Relaxed surfaces of WMo3Se8 (P-6m2)

Miller indices refer to the conventional cell with roughly a = 3.3 Å, c = 29.4 Å. A slab's termination, or an adsorbate's site, needn't be the most stable one. Unless it was free, the lattice is the bulk crystal's, which may come from another functional.

A (0001) slab (3 Mo, 8 Se and 1 W atoms), relaxed in r2SCAN+rVV10 with the first 6 atoms held:
12
Lattice="3.232 0 0 -1.616 2.799 0 0 0 36.8134" pbc="T T F"
Se 0 0 13.643
Mo 0 1.866 15.297
Se 0 0 16.952
Se 0 1.866 19.888
Mo 0 0 21.543
Se 0 1.866 23.198
Se 0 1.866 6.996
W 0 0 8.685
Se 0 1.866 10.375
Se 0 0 26.466
Mo 0 1.866 28.15
Se 0 0 29.831

A (0001) slab (6 Mo, 16 Se and 2 W atoms), relaxed in r2SCAN+rVV10 with the first 12 atoms held:
24
Lattice="3.232 0 0 -1.616 2.799 0 0 0 61.8178" pbc="T T F"
Se 0 1.866 19.859
W 0 0 21.528
Se 0 1.866 23.198
Se 0 0 26.131
Mo 0 1.866 27.786
Se 0 0 29.441
Se 0 1.866 32.377
Mo 0 0 34.032
Se 0 1.866 35.687
Se 0 0 38.622
Mo 0 1.866 40.278
Se 0 0 41.932
Se 0 1.866 6.606
Mo 0 0 8.288
Se 0 1.866 9.971
Se 0 0 13.229
Mo 0 1.866 14.912
Se 0 0 16.596
Se 0 1.866 45.192
W 0 0 46.882
Se 0 1.866 48.573
Se 0 0 51.833
Mo 0 1.866 53.517
Se 0 0 55.199

A (0001) slab (3 Mo, 8 Se and 1 W atoms), relaxed in r2SCAN+rVV10 with the first 6 atoms held:
12
Lattice="3.3328 0 0 -1.6664 2.8863 0 0 0 37.7441" pbc="T T F"
Se 0 0 13.934
Mo 0 1.924 15.582
Se 0 0 17.23
Se 0 1.924 20.501
W 0 0 22.154
Se 0 1.924 23.807
Se 0 1.924 7.419
Mo 0 0 9.066
Se 0 1.924 10.714
Se 0 0 27.037
Mo 0 1.924 28.686
Se 0 0 30.333

A (0001) slab (6 Mo, 16 Se and 2 W atoms), relaxed in r2SCAN+rVV10 with the first 12 atoms held:
24
Lattice="3.3328 0 0 -1.6664 2.8863 0 0 0 64.0117" pbc="T T F"
Se 0 1.924 20.51
Mo 0 0 22.159
Se 0 1.924 23.807
Se 0 0 27.074
Mo 0 1.924 28.722
Se 0 0 30.37
Se 0 1.924 33.641
W 0 0 35.294
Se 0 1.924 36.947
Se 0 0 40.218
Mo 0 1.924 41.866
Se 0 0 43.514
Se 0 1.924 7.402
W 0 0 9.055
Se 0 1.924 10.709
Se 0 0 13.947
Mo 0 1.924 15.595
Se 0 0 17.243
Se 0 1.924 46.781
Mo 0 0 48.43
Se 0 1.924 50.078
Se 0 0 53.305
Mo 0 1.924 54.954
Se 0 0 56.6

A (1 1 -2 14) slab (21 Mo, 56 Se and 7 W atoms), relaxed in r2SCAN+rVV10:
84
Lattice="5.7227 0 0 0 37.2277 0 0 0 24.0827" pbc="T T F"
Se 1.84 21.837 7.061
Se 1.853 3.457 7.337
Se 0.052 31.438 7.292
Se 0.048 12.776 7.416
Se 4.668 20.661 8.444
Se 2.928 30.115 8.437
Se 4.698 2.139 8.49
Se 2.932 11.436 8.56
Mo 0.135 4.324 8.814
W 0.461 22.726 8.763
Mo 1.769 32.298 8.774
Mo 1.769 13.616 8.896
Se 1.855 24.482 9.517
W 2.881 21.972 9.562
Se 0.022 29.074 9.645
Mo 4.697 31.414 9.619
Se 0.04 33.751 9.645
Se 1.883 1.107 9.706
Mo 2.93 3.448 9.664
Se 1.864 5.785 9.676
Mo 4.696 12.743 9.743
Se 1.86 19.621 9.723
Se 0.023 10.402 9.77
Se 0.048 15.074 9.788
W 5.574 20.772 10.836
Se 4.672 23.167 10.798
Se 2.887 27.819 10.783
Mo 1.984 30.176 10.817
Mo 5.642 2.217 10.87
Se 2.886 9.144 10.906
Mo 1.985 11.505 10.94
Se 4.727 18.389 10.866
Se 4.74 37.086 10.852
Se 4.699 4.586 11.002
Se 2.928 32.543 10.964
Se 2.93 13.878 11.085
Se 1.861 21.95 11.915
Mo 2.849 1.02 12.041
Se 1.881 3.353 12.005
W 2.875 19.634 12.041
Se 0.022 26.635 11.999
Mo 4.778 28.97 11.979
Se 0.022 31.305 11.96
Se 0.022 7.962 12.123
Mo 4.778 10.297 12.104
Se 0.022 12.632 12.084
Se 1.881 35.914 12.078
Se 1.861 17.317 12.168
Se 2.93 25.389 12.997
Se 2.928 6.725 13.118
Mo 1.985 27.762 13.143
Se 4.699 34.682 13.081
Se 4.74 2.182 13.23
W 5.574 18.495 13.246
Se 4.727 20.878 13.217
Se 2.886 30.123 13.176
Mo 5.642 37.05 13.213
Mo 1.984 9.091 13.266
Se 2.887 11.449 13.3
Se 4.672 16.101 13.284
Se 0.048 24.194 14.295
Mo 4.696 26.524 14.34
Se 0.023 28.866 14.312
Se 1.883 0.933 14.377
Se 0.04 5.517 14.438
Se 0.022 10.194 14.438
Se 1.86 19.647 14.359
Se 1.864 33.483 14.407
Mo 2.93 35.819 14.419
Mo 4.697 7.853 14.464
W 2.881 17.295 14.521
Se 1.855 14.786 14.566
Mo 1.769 25.651 15.187
Mo 1.769 6.969 15.309
W 0.461 16.541 15.32
Mo 0.135 34.943 15.269
Se 2.932 27.831 15.523
Se 2.928 9.152 15.646
Se 4.668 18.607 15.638
Se 4.698 37.128 15.593
Se 0.048 26.491 16.667
Se 1.853 35.81 16.746
Se 0.052 7.829 16.79
Se 1.84 17.431 17.022

A (1 1 -2 14) slab with H added as an adsorbate (1 H, 21 Mo, 56 Se and 7 W atoms, net moment 1 μB), relaxed in r2SCAN+rVV10 with the first 60 atoms held:
85
Lattice="5.7227 0 0 0 37.2277 0 0 0 24.0827" pbc="T T F"
Se 1.84 21.837 5.811
Se 0.052 31.438 6.042
Se 1.853 3.457 6.087
Se 0.048 12.776 6.166
Se 4.698 2.139 7.24
Se 4.668 20.661 7.194
Se 2.928 30.115 7.187
Se 2.932 11.436 7.31
W 0.461 22.726 7.513
Mo 1.769 32.298 7.524
Mo 0.135 4.324 7.564
Mo 1.769 13.616 7.646
W 2.881 21.972 8.312
Se 1.855 24.482 8.267
Mo 2.93 3.448 8.414
Se 1.864 5.785 8.426
Se 0.022 29.074 8.395
Mo 4.697 31.414 8.369
Se 0.04 33.751 8.395
Se 1.883 1.107 8.456
Se 0.023 10.402 8.52
Mo 4.696 12.743 8.493
Se 0.048 15.074 8.538
Se 1.86 19.621 8.473
Se 4.672 23.167 9.548
Se 2.887 27.819 9.533
Mo 5.642 2.217 9.62
Se 4.727 18.389 9.616
W 5.574 20.772 9.586
Mo 1.984 30.176 9.567
Se 4.74 37.086 9.602
Se 2.886 9.144 9.656
Mo 1.985 11.505 9.69
Se 2.928 32.543 9.714
Se 4.699 4.586 9.752
Se 2.93 13.878 9.835
Se 1.861 21.95 10.665
Se 0.022 26.635 10.749
Mo 4.778 28.97 10.729
Se 0.022 31.305 10.71
Mo 2.849 1.02 10.791
Se 1.881 3.353 10.755
Se 0.022 12.632 10.834
W 2.875 19.634 10.791
Se 1.881 35.914 10.828
Se 0.022 7.962 10.873
Mo 4.778 10.297 10.854
Se 1.861 17.317 10.918
Se 2.93 25.389 11.747
Se 4.699 34.682 11.831
Se 2.928 6.725 11.868
Mo 1.985 27.762 11.893
Se 2.886 30.123 11.926
Se 4.74 2.182 11.98
Mo 1.984 9.091 12.016
Se 4.672 16.101 12.034
W 5.574 18.495 11.996
Se 4.727 20.878 11.967
Mo 5.642 37.05 11.963
Se 2.887 11.449 12.05
Se 0.047 24.195 13.048
Se 1.883 0.933 13.127
Se 1.831 19.681 13.104
Mo 4.696 26.525 13.09
Se 0.022 28.867 13.063
Se 0.043 5.516 13.18
Mo 4.699 7.852 13.212
Se 0.021 10.195 13.188
W 2.833 17.333 13.246
Se 1.861 33.482 13.151
Mo 2.929 35.818 13.168
Se 1.871 14.898 13.333
Mo 1.769 25.651 13.938
Mo 0.133 34.941 14.02
Mo 1.772 6.968 14.06
W 0.202 16.415 14.186
Se 2.932 27.831 14.271
Se 4.697 37.127 14.341
Se 2.929 9.152 14.394
Se 4.668 18.602 14.378
Se 0.05 26.498 15.416
Se 0.053 7.825 15.538
Se 1.852 35.807 15.494
Se 1.853 17.475 15.588
H 5.18 16.144 15.699

A (1 1 -2 14) slab with H added as an adsorbate (1 H, 21 Mo, 56 Se and 7 W atoms, net moment 1 μB), relaxed in r2SCAN+rVV10 with the first 60 atoms held:
85
Lattice="5.7227 0 0 0 37.2277 0 0 0 24.0827" pbc="T T F"
Se 1.84 21.837 5.811
Se 0.052 31.438 6.042
Se 1.853 3.457 6.087
Se 0.048 12.776 6.166
Se 4.698 2.139 7.24
Se 4.668 20.661 7.194
Se 2.928 30.115 7.187
Se 2.932 11.436 7.31
W 0.461 22.726 7.513
Mo 1.769 32.298 7.524
Mo 0.135 4.324 7.564
Mo 1.769 13.616 7.646
W 2.881 21.972 8.312
Se 1.855 24.482 8.267
Mo 2.93 3.448 8.414
Se 1.864 5.785 8.426
Se 0.022 29.074 8.395
Mo 4.697 31.414 8.369
Se 0.04 33.751 8.395
Se 1.883 1.107 8.456
Se 0.023 10.402 8.52
Mo 4.696 12.743 8.493
Se 0.048 15.074 8.538
Se 1.86 19.621 8.473
Se 4.672 23.167 9.548
Se 2.887 27.819 9.533
Mo 5.642 2.217 9.62
Se 4.727 18.389 9.616
W 5.574 20.772 9.586
Mo 1.984 30.176 9.567
Se 4.74 37.086 9.602
Se 2.886 9.144 9.656
Mo 1.985 11.505 9.69
Se 2.928 32.543 9.714
Se 4.699 4.586 9.752
Se 2.93 13.878 9.835
Se 1.861 21.95 10.665
Se 0.022 26.635 10.749
Mo 4.778 28.97 10.729
Se 0.022 31.305 10.71
Mo 2.849 1.02 10.791
Se 1.881 3.353 10.755
Se 0.022 12.632 10.834
W 2.875 19.634 10.791
Se 1.881 35.914 10.828
Se 0.022 7.962 10.873
Mo 4.778 10.297 10.854
Se 1.861 17.317 10.918
Se 2.93 25.389 11.747
Se 4.699 34.682 11.831
Se 2.928 6.725 11.868
Mo 1.985 27.762 11.893
Se 2.886 30.123 11.926
Se 4.74 2.182 11.98
Mo 1.984 9.091 12.016
Se 4.672 16.101 12.034
W 5.574 18.495 11.996
Se 4.727 20.878 11.967
Mo 5.642 37.05 11.963
Se 2.887 11.449 12.05
Se 0.048 24.195 13.048
Se 1.883 0.933 13.127
Se 1.837 19.665 13.106
Mo 4.696 26.525 13.09
Se 0.022 28.867 13.063
Se 0.044 5.518 13.18
Mo 4.698 7.853 13.212
Se 0.021 10.195 13.188
W 2.84 17.327 13.249
Se 1.861 33.483 13.151
Mo 2.929 35.819 13.168
Se 1.876 14.968 13.265
Mo 1.769 25.652 13.937
Mo 0.133 34.943 14.02
Mo 1.772 6.971 14.06
W 0.205 16.435 14.201
Se 2.932 27.832 14.271
Se 4.697 37.129 14.341
Se 2.93 9.155 14.394
Se 4.67 18.608 14.393
H 5.191 14.937 14.568
Se 0.05 26.499 15.416
Se 0.053 7.827 15.538
Se 1.852 35.808 15.494
Se 1.854 17.404 15.67

A (1 1 -2 14) slab with H added as an adsorbate (1 H, 21 Mo, 56 Se and 7 W atoms, net moment 1.1 μB), relaxed in r2SCAN+rVV10 with the first 60 atoms held:
85
Lattice="5.7227 0 0 0 37.2277 0 0 0 24.0827" pbc="T T F"
Se 1.84 21.837 5.811
Se 0.052 31.438 6.042
Se 1.853 3.457 6.087
Se 0.048 12.776 6.166
Se 4.698 2.139 7.24
Se 4.668 20.661 7.194
Se 2.928 30.115 7.187
Se 2.932 11.436 7.31
W 0.461 22.726 7.513
Mo 1.769 32.298 7.524
Mo 0.135 4.324 7.564
Mo 1.769 13.616 7.646
W 2.881 21.972 8.312
Se 1.855 24.482 8.267
Mo 2.93 3.448 8.414
Se 1.864 5.785 8.426
Se 0.022 29.074 8.395
Mo 4.697 31.414 8.369
Se 0.04 33.751 8.395
Se 1.883 1.107 8.456
Se 0.023 10.402 8.52
Mo 4.696 12.743 8.493
Se 0.048 15.074 8.538
Se 1.86 19.621 8.473
Se 4.672 23.167 9.548
Se 2.887 27.819 9.533
Mo 5.642 2.217 9.62
Se 4.727 18.389 9.616
W 5.574 20.772 9.586
Mo 1.984 30.176 9.567
Se 4.74 37.086 9.602
Se 2.886 9.144 9.656
Mo 1.985 11.505 9.69
Se 2.928 32.543 9.714
Se 4.699 4.586 9.752
Se 2.93 13.878 9.835
Se 1.861 21.95 10.665
Se 0.022 26.635 10.749
Mo 4.778 28.97 10.729
Se 0.022 31.305 10.71
Mo 2.849 1.02 10.791
Se 1.881 3.353 10.755
Se 0.022 12.632 10.834
W 2.875 19.634 10.791
Se 1.881 35.914 10.828
Se 0.022 7.962 10.873
Mo 4.778 10.297 10.854
Se 1.861 17.317 10.918
Se 2.93 25.389 11.747
Se 4.699 34.682 11.831
Se 2.928 6.725 11.868
Mo 1.985 27.762 11.893
Se 2.886 30.123 11.926
Se 4.74 2.182 11.98
Mo 1.984 9.091 12.016
Se 4.672 16.101 12.034
W 5.574 18.495 11.996
Se 4.727 20.878 11.967
Mo 5.642 37.05 11.963
Se 2.887 11.449 12.05
Se 0.049 24.195 13.046
Se 1.883 0.955 13.127
Se 1.86 19.647 13.11
Mo 4.696 26.526 13.09
Se 0.023 28.867 13.062
Se 0.041 5.518 13.186
Mo 4.697 7.853 13.214
Se 0.021 10.194 13.189
Mo 2.935 35.854 13.173
Se 1.853 14.794 13.317
W 2.888 17.293 13.276
Se 1.969 33.5 13.429
Mo 1.77 25.653 13.937
Mo 0.095 34.93 13.984
Mo 1.769 6.969 14.057
W 0.45 16.543 14.074
Se 2.933 27.833 14.272
Se 2.928 9.153 14.396
Se 4.667 18.615 14.387
Se 4.728 37.129 14.359
Se 0.05 26.496 15.416
Se 0.053 7.831 15.541
Se 1.965 35.709 15.603
Se 1.84 17.437 15.767
H 1.654 37.121 15.929

A (1 1 -2 14) slab with H added as an adsorbate (1 H, 21 Mo, 56 Se and 7 W atoms, net moment 0.9 μB), relaxed in r2SCAN+rVV10 with the first 60 atoms held:
85
Lattice="5.7227 0 0 0 37.2277 0 0 0 24.0827" pbc="T T F"
Se 1.84 21.837 5.811
Se 0.052 31.438 6.042
Se 1.853 3.457 6.087
Se 0.048 12.776 6.166
Se 4.698 2.139 7.24
Se 4.668 20.661 7.194
Se 2.928 30.115 7.187
Se 2.932 11.436 7.31
W 0.461 22.726 7.513
Mo 1.769 32.298 7.524
Mo 0.135 4.324 7.564
Mo 1.769 13.616 7.646
W 2.881 21.972 8.312
Se 1.855 24.482 8.267
Mo 2.93 3.448 8.414
Se 1.864 5.785 8.426
Se 0.022 29.074 8.395
Mo 4.697 31.414 8.369
Se 0.04 33.751 8.395
Se 1.883 1.107 8.456
Se 0.023 10.402 8.52
Mo 4.696 12.743 8.493
Se 0.048 15.074 8.538
Se 1.86 19.621 8.473
Se 4.672 23.167 9.548
Se 2.887 27.819 9.533
Mo 5.642 2.217 9.62
Se 4.727 18.389 9.616
W 5.574 20.772 9.586
Mo 1.984 30.176 9.567
Se 4.74 37.086 9.602
Se 2.886 9.144 9.656
Mo 1.985 11.505 9.69
Se 2.928 32.543 9.714
Se 4.699 4.586 9.752
Se 2.93 13.878 9.835
Se 1.861 21.95 10.665
Se 0.022 26.635 10.749
Mo 4.778 28.97 10.729
Se 0.022 31.305 10.71
Mo 2.849 1.02 10.791
Se 1.881 3.353 10.755
Se 0.022 12.632 10.834
W 2.875 19.634 10.791
Se 1.881 35.914 10.828
Se 0.022 7.962 10.873
Mo 4.778 10.297 10.854
Se 1.861 17.317 10.918
Se 2.93 25.389 11.747
Se 4.699 34.682 11.831
Se 2.928 6.725 11.868
Mo 1.985 27.762 11.893
Se 2.886 30.123 11.926
Se 4.74 2.182 11.98
Mo 1.984 9.091 12.016
Se 4.672 16.101 12.034
W 5.574 18.495 11.996
Se 4.727 20.878 11.967
Mo 5.642 37.05 11.963
Se 2.887 11.449 12.05
Se 0.05 24.195 13.044
Se 1.896 33.466 13.03
Se 1.883 0.951 13.128
Se 1.86 19.647 13.11
Mo 4.696 26.526 13.089
Se 0.022 28.868 13.062
Se 0.042 5.519 13.183
Mo 4.697 7.854 13.213
Se 0.021 10.195 13.189
Mo 2.875 35.846 13.152
Se 1.853 14.796 13.318
W 2.887 17.293 13.276
Mo 1.77 25.654 13.938
Mo 0.165 34.77 14.023
Mo 1.77 6.968 14.059
W 0.448 16.543 14.075
H 5.198 33.216 14.082
Se 2.932 27.834 14.271
Se 4.758 37.006 14.345
Se 2.927 9.153 14.395
Se 4.666 18.615 14.387
Se 0.048 26.495 15.415
Se 0.05 7.828 15.539
Se 1.918 35.728 15.483
Se 1.841 17.437 15.765

A (1 1 -2 14) slab with H added as an adsorbate (1 H, 21 Mo, 56 Se and 7 W atoms, net moment 1 μB), relaxed in r2SCAN+rVV10 with the first 60 atoms held:
85
Lattice="5.7227 0 0 0 37.2277 0 0 0 24.0827" pbc="T T F"
Se 1.84 21.837 5.811
Se 0.052 31.438 6.042
Se 1.853 3.457 6.087
Se 0.048 12.776 6.166
Se 4.698 2.139 7.24
Se 4.668 20.661 7.194
Se 2.928 30.115 7.187
Se 2.932 11.436 7.31
W 0.461 22.726 7.513
Mo 1.769 32.298 7.524
Mo 0.135 4.324 7.564
Mo 1.769 13.616 7.646
W 2.881 21.972 8.312
Se 1.855 24.482 8.267
Mo 2.93 3.448 8.414
Se 1.864 5.785 8.426
Se 0.022 29.074 8.395
Mo 4.697 31.414 8.369
Se 0.04 33.751 8.395
Se 1.883 1.107 8.456
Se 0.023 10.402 8.52
Mo 4.696 12.743 8.493
Se 0.048 15.074 8.538
Se 1.86 19.621 8.473
Se 4.672 23.167 9.548
Se 2.887 27.819 9.533
Mo 5.642 2.217 9.62
Se 4.727 18.389 9.616
W 5.574 20.772 9.586
Mo 1.984 30.176 9.567
Se 4.74 37.086 9.602
Se 2.886 9.144 9.656
Mo 1.985 11.505 9.69
Se 2.928 32.543 9.714
Se 4.699 4.586 9.752
Se 2.93 13.878 9.835
Se 1.861 21.95 10.665
Se 0.022 26.635 10.749
Mo 4.778 28.97 10.729
Se 0.022 31.305 10.71
Mo 2.849 1.02 10.791
Se 1.881 3.353 10.755
Se 0.022 12.632 10.834
W 2.875 19.634 10.791
Se 1.881 35.914 10.828
Se 0.022 7.962 10.873
Mo 4.778 10.297 10.854
Se 1.861 17.317 10.918
Se 2.93 25.389 11.747
Se 4.699 34.682 11.831
Se 2.928 6.725 11.868
Mo 1.985 27.762 11.893
Se 2.886 30.123 11.926
Se 4.74 2.182 11.98
Mo 1.984 9.091 12.016
Se 4.672 16.101 12.034
W 5.574 18.495 11.996
Se 4.727 20.878 11.967
Mo 5.642 37.05 11.963
Se 2.887 11.449 12.05
Se 0.048 24.195 13.043
Se 1.874 0.947 13.131
Se 1.86 19.646 13.11
Mo 4.696 26.525 13.091
Se 0.022 28.867 13.063
Se 1.871 33.374 13.059
Mo 2.926 35.837 13.149
Se 0.041 5.518 13.182
Mo 4.698 7.853 13.214
Se 0.021 10.194 13.188
Se 1.855 14.797 13.314
W 2.889 17.294 13.276
Mo 1.769 25.65 13.936
Mo 0.08 35.027 14.047
Mo 1.77 6.967 14.059
W 0.449 16.543 14.074
Se 2.932 27.831 14.272
H 2.496 32.913 14.307
Se 4.671 37.188 14.344
Se 2.928 9.152 14.395
Se 4.667 18.615 14.388
Se 0.05 26.497 15.417
Se 0.053 7.832 15.54
Se 1.932 35.571 15.486
Se 1.842 17.44 15.764

A (1 1 -2 14) slab (21 Mo, 56 Se and 7 W atoms), relaxed in HSE06+D4 with the first 60 atoms held:
84
Lattice="5.7227 0 0 0 37.2277 0 0 0 24.0827" pbc="T T F"
Se 1.84 21.837 5.811
Se 0.052 31.438 6.042
Se 1.853 3.457 6.087
Se 0.048 12.776 6.166
Se 4.698 2.139 7.24
Se 4.668 20.661 7.194
Se 2.928 30.115 7.187
Se 2.932 11.436 7.31
W 0.461 22.726 7.513
Mo 1.769 32.298 7.524
Mo 0.135 4.324 7.564
Mo 1.769 13.616 7.646
W 2.881 21.972 8.312
Se 1.855 24.482 8.267
Mo 2.93 3.448 8.414
Se 1.864 5.785 8.426
Se 0.022 29.074 8.395
Mo 4.697 31.414 8.369
Se 0.04 33.751 8.395
Se 1.883 1.107 8.456
Se 0.023 10.402 8.52
Mo 4.696 12.743 8.493
Se 0.048 15.074 8.538
Se 1.86 19.621 8.473
Se 4.672 23.167 9.548
Se 2.887 27.819 9.533
Mo 5.642 2.217 9.62
Se 4.727 18.389 9.616
W 5.574 20.772 9.586
Mo 1.984 30.176 9.567
Se 4.74 37.086 9.602
Se 2.886 9.144 9.656
Mo 1.985 11.505 9.69
Se 2.928 32.543 9.714
Se 4.699 4.586 9.752
Se 2.93 13.878 9.835
Se 1.861 21.95 10.665
Se 0.022 26.635 10.749
Mo 4.778 28.97 10.729
Se 0.022 31.305 10.71
Mo 2.849 1.02 10.791
Se 1.881 3.353 10.755
Se 0.022 12.632 10.834
W 2.875 19.634 10.791
Se 1.881 35.914 10.828
Se 0.022 7.962 10.873
Mo 4.778 10.297 10.854
Se 1.861 17.317 10.918
Se 2.93 25.389 11.747
Se 4.699 34.682 11.831
Se 2.928 6.725 11.868
Mo 1.985 27.762 11.893
Se 2.886 30.123 11.926
Se 4.74 2.182 11.98
Mo 1.984 9.091 12.016
Se 4.672 16.101 12.034
W 5.574 18.495 11.996
Se 4.727 20.878 11.967
Mo 5.642 37.05 11.963
Se 2.887 11.449 12.05
Se 0.055 24.262 13.009
Se 0.024 28.866 13.034
Se 1.881 0.932 13.098
Se 0.05 5.586 13.149
Se 1.86 19.64 13.089
Mo 4.675 26.55 13.062
Se 1.854 33.551 13.117
Mo 2.951 35.844 13.141
Mo 4.676 7.879 13.186
Se 0.024 10.194 13.159
Se 1.863 14.853 13.285
W 2.913 17.309 13.258
Mo 1.77 25.714 13.899
Mo 1.771 7.037 14.024
W 0.451 16.588 14.042
Mo 0.134 35.008 13.983
Se 2.941 27.868 14.245
Se 4.688 37.166 14.314
Se 2.939 9.193 14.368
Se 4.666 18.645 14.363
Se 0.043 26.546 15.355
Se 1.857 35.864 15.435
Se 0.047 7.884 15.479
Se 1.856 17.486 15.711

A (1 1 -2 14) slab with H added as an adsorbate (1 H, 21 Mo, 56 Se and 7 W atoms, net moment 1 μB), relaxed in HSE06+D4 with the first 60 atoms held:
85
Lattice="5.7227 0 0 0 37.2277 0 0 0 24.0827" pbc="T T F"
Se 1.84 21.837 5.811
Se 0.052 31.438 6.042
Se 1.853 3.457 6.087
Se 0.048 12.776 6.166
Se 4.698 2.139 7.24
Se 4.668 20.661 7.194
Se 2.928 30.115 7.187
Se 2.932 11.436 7.31
W 0.461 22.726 7.513
Mo 1.769 32.298 7.524
Mo 0.135 4.324 7.564
Mo 1.769 13.616 7.646
W 2.881 21.972 8.312
Se 1.855 24.482 8.267
Mo 2.93 3.448 8.414
Se 1.864 5.785 8.426
Se 0.022 29.074 8.395
Mo 4.697 31.414 8.369
Se 0.04 33.751 8.395
Se 1.883 1.107 8.456
Se 0.023 10.402 8.52
Mo 4.696 12.743 8.493
Se 0.048 15.074 8.538
Se 1.86 19.621 8.473
Se 4.672 23.167 9.548
Se 2.887 27.819 9.533
Mo 5.642 2.217 9.62
Se 4.727 18.389 9.616
W 5.574 20.772 9.586
Mo 1.984 30.176 9.567
Se 4.74 37.086 9.602
Se 2.886 9.144 9.656
Mo 1.985 11.505 9.69
Se 2.928 32.543 9.714
Se 4.699 4.586 9.752
Se 2.93 13.878 9.835
Se 1.861 21.95 10.665
Se 0.022 26.635 10.749
Mo 4.778 28.97 10.729
Se 0.022 31.305 10.71
Mo 2.849 1.02 10.791
Se 1.881 3.353 10.755
Se 0.022 12.632 10.834
W 2.875 19.634 10.791
Se 1.881 35.914 10.828
Se 0.022 7.962 10.873
Mo 4.778 10.297 10.854
Se 1.861 17.317 10.918
Se 2.93 25.389 11.747
Se 4.699 34.682 11.831
Se 2.928 6.725 11.868
Mo 1.985 27.762 11.893
Se 2.886 30.123 11.926
Se 4.74 2.182 11.98
Mo 1.984 9.091 12.016
Se 4.672 16.101 12.034
W 5.574 18.495 11.996
Se 4.727 20.878 11.967
Mo 5.642 37.05 11.963
Se 2.887 11.449 12.05
Se 0.055 24.262 13.013
Se 0.024 28.866 13.033
Se 1.883 0.949 13.1
Se 1.834 19.681 13.076
Mo 4.675 26.551 13.062
Se 0.051 5.587 13.151
Mo 4.676 7.88 13.187
Se 0.024 10.194 13.159
Mo 2.951 35.874 13.156
W 2.915 17.37 13.254
Se 1.826 15.043 13.364
Se 1.963 33.551 13.436
Mo 1.772 25.715 13.898
Mo 1.772 7.04 14.021
Mo 0.092 34.976 13.96
W 0.152 16.608 14.135
Se 2.942 27.869 14.245
Se 4.727 37.159 14.329
Se 2.94 9.195 14.369
Se 4.638 18.765 14.38
Se 0.044 26.549 15.355
Se 0.048 7.887 15.48
Se 1.965 35.77 15.549
Se 1.842 17.509 15.59
H 1.662 37.186 15.863
